Relaxed crystal structures

LiFe(PO4)(OH) (P-1), relaxed in r2SCAN+rVV10:
{"group": "P-1", "cell": {"a": 5.086, "b": 5.338, "c": 7.256, "alpha": 106.27, "beta": 109.29, "gamma": 98.03}, "sites": [["Li", "2i", 0.2523, 0.609, 0.175], ["Fe", "1a", 0, 0, 0], ["Fe", "1b", 0, 0, 0.5], ["H", "2i", 0.3597, 0.0712, 0.3473], ["P", "2i", 0.3234, 0.634, 0.7699], ["O", "2i", 0.11, 0.6506, 0.8802], ["O", "2i", 0.1618, 0.9562, 0.2782], ["O", "2i", 0.2653, 0.7817, 0.6133], ["O", "2i", 0.3177, 0.3378, 0.6665], ["O", "2i", 0.3671, 0.2413, 0.0639]]}

LiFe(AsO4)(OH) (P-1), relaxed in r2SCAN+rVV10:
{"group": "P-1", "cell": {"a": 5.239, "b": 5.485, "c": 7.408, "alpha": 106.63, "beta": 110.07, "gamma": 98.32}, "sites": [["Li", "2i", 0.2481, 0.6278, 0.182], ["Fe", "1a", 0, 0, 0], ["Fe", "1b", 0, 0, 0.5], ["H", "2i", 0.3478, 0.0827, 0.3559], ["As", "2i", 0.3159, 0.6317, 0.7676], ["O", "2i", 0.0912, 0.6485, 0.8863], ["O", "2i", 0.1557, 0.9669, 0.2797], ["O", "2i", 0.2489, 0.7691, 0.5859], ["O", "2i", 0.331, 0.3175, 0.6698], ["O", "2i", 0.3548, 0.221, 0.0481]]}

Li3(TeO3)(OH) (P-3m1), relaxed in r2SCAN+rVV10:
{"group": "P-3m1", "cell": {"a": 6.239, "c": 7.601}, "sites": [["Te", "2d", "1/3", "2/3", 0.2555], ["O", "6i", 0.1815, 0.8185, 0.1406], ["Li", "6i", 0.177, 0.823, 0.8757], ["O", "2d", "1/3", "2/3", 0.7658], ["H", "2d", "1/3", "2/3", 0.6397]]}

Li3MoO4(OH) (R3m), relaxed in r2SCAN+rVV10:
{"group": "R3m", "cell": {"a": 5.935, "c": 12.06}, "sites": [["Mo", "3a", 0, 0, 0], ["O", "3a", 0, 0, 0.1509], ["O", "9b", 0.8401, 0.1599, 0.9501], ["Li", "9b", 0.522, 0.478, 0.865], ["O", "3a", 0, 0, 0.4349], ["H", "3a", 0, 0, 0.3556]]}

LiBi2O5(OH) (P1), relaxed in r2SCAN+rVV10:
{"group": "P1", "cell": {"a": 4.944, "b": 6.008, "c": 6.639, "alpha": 51.77, "beta": 55.45, "gamma": 61.52}, "sites": [["Bi", "1a", 0.16, 0.16, 0.16], ["Bi", "1a", 0.8261, 0.8032, 0.8254], ["Li", "1a", 0.2654, 0.3713, 0.4944], ["O", "1a", 0.6686, 0.9314, 0.1322], ["O", "1a", 0.2835, 0.5642, 0.8651], ["O", "1a", 1.0421, 0.1717, 0.5083], ["O", "1a", 0.351, 0.0577, 0.846], ["O", "1a", 0.6799, 0.4064, 0.1476], ["O", "1a", -0.0269, 0.7705, 0.4722], ["H", "1a", 0.7298, 0.8226, 0.2925]]}

LiTa2O5(OH) (P1), relaxed in r2SCAN+rVV10:
{"group": "P1", "cell": {"a": 5.466, "b": 5.507, "c": 5.441, "alpha": 56.19, "beta": 56.9, "gamma": 55.03}, "sites": [["Ta", "1a", 0, 0, 0], ["Ta", "1a", 0.4791, 0.4821, 0.5113], ["Li", "1a", 0.7757, 0.7798, 0.7921], ["O", "1a", 0.1165, 0.3583, 0.7445], ["O", "1a", 0.75, 0.0916, 0.3726], ["O", "1a", 0.3835, 0.7182, 0.1186], ["O", "1a", 0.8926, 0.5799, 0.2397], ["O", "1a", 0.2534, 0.8274, 0.6388], ["O", "1a", 0.6499, 0.1871, 0.8567], ["H", "1a", 0.0832, 0.3883, 0.2557]]}

LiTa2O5(OH) (Pmn21), relaxed in r2SCAN+rVV10:
{"group": "Pmn2_1", "cell": {"a": 7.63, "b": 5.425, "c": 5.071}, "sites": [["Ta", "4b", 0.2582, 0.258, 0], ["O", "2a", 0, 0.2184, 0.159], ["O", "2a", 0, 0.7267, 0.3822], ["O", "4b", 0.1855, 0.0335, 0.736], ["O", "4b", 0.186, 0.5572, 0.8354], ["Li", "2a", 0, 0.7939, -0.0231], ["H", "2a", 0, 0.2135, 0.3503]]}

LiNb2O5(OH) (Pmn21), relaxed in r2SCAN+rVV10:
{"group": "Pmn2_1", "cell": {"a": 7.634, "b": 5.435, "c": 5.072}, "sites": [["Nb", "4b", 0.2558, 0.2618, 0.99], ["O", "2a", 0, 0.214, 0.1607], ["O", "2a", 0, 0.7255, 0.3841], ["O", "4b", 0.1851, 0.037, 0.7364], ["O", "4b", 0.1852, 0.5611, 0.841], ["Li", "2a", 0, 0.8057, 0.9731], ["H", "2a", 0, 0.2108, 0.3517]]}

LiZrHTeO6 (P1), relaxed in r2SCAN+rVV10:
{"group": "P1", "cell": {"a": 5.568, "b": 5.6, "c": 5.513, "alpha": 55.48, "beta": 55.37, "gamma": 53.39}, "sites": [["Zr", "1a", 0, 0, 0], ["Te", "1a", 0.481, 0.4669, 0.5219], ["Li", "1a", 0.7743, 0.7801, 0.814], ["O", "1a", 0.1086, 0.3809, 0.7458], ["O", "1a", 0.7294, 0.0965, 0.4113], ["O", "1a", 0.3938, 0.7053, 0.1422], ["O", "1a", 0.8743, 0.5673, 0.2646], ["O", "1a", 0.2502, 0.8271, 0.6346], ["O", "1a", 0.6105, 0.2081, 0.8774], ["H", "1a", 0.0641, 0.3683, 0.2722]]}

LiTaNbO5(OH) (P1), relaxed in r2SCAN+rVV10:
{"group": "P1", "cell": {"a": 5.475, "b": 5.515, "c": 5.462, "alpha": 55.69, "beta": 57.09, "gamma": 55.05}, "sites": [["Ta", "1a", 0, 0, 0], ["Nb", "1a", 0.4745, 0.4907, 0.507], ["Li", "1a", 0.7773, 0.7807, 0.7866], ["O", "1a", 0.1179, 0.361, 0.7363], ["O", "1a", 0.754, 0.0906, 0.3628], ["O", "1a", 0.3879, 0.7187, 0.107], ["O", "1a", 0.8981, 0.5834, 0.2246], ["O", "1a", 0.2603, 0.8329, 0.6224], ["O", "1a", 0.6585, 0.1878, 0.841], ["H", "1a", 0.083, 0.3879, 0.2529]]}

Li3MoO4(OH) (R3m), relaxed in r2SCAN+rVV10:
{"group": "R3m", "cell": {"a": 5.902, "c": 13.841}, "sites": [["Mo", "3a", 0, 0, 0], ["O", "3a", 0, 0, 0.1289], ["O", "9b", 0.1617, 0.8383, 0.957], ["Li", "9b", 0.4897, 0.5103, 0.8841], ["O", "3a", 0, 0, 0.5111], ["H", "3a", 0, 0, 0.4413]]}

Li3CrO4(OH) (R3m), relaxed in r2SCAN+rVV10:
{"group": "R3m", "cell": {"a": 5.793, "c": 13.128}, "sites": [["Cr", "3a", 0, 0, 0], ["O", "3a", 0, 0, 0.1263], ["O", "9b", 0.1537, 0.8463, 0.9591], ["Li", "9b", 0.4922, 0.5078, 0.8834], ["O", "3a", 0, 0, 0.5054], ["H", "3a", 0, 0, 0.4319]]}
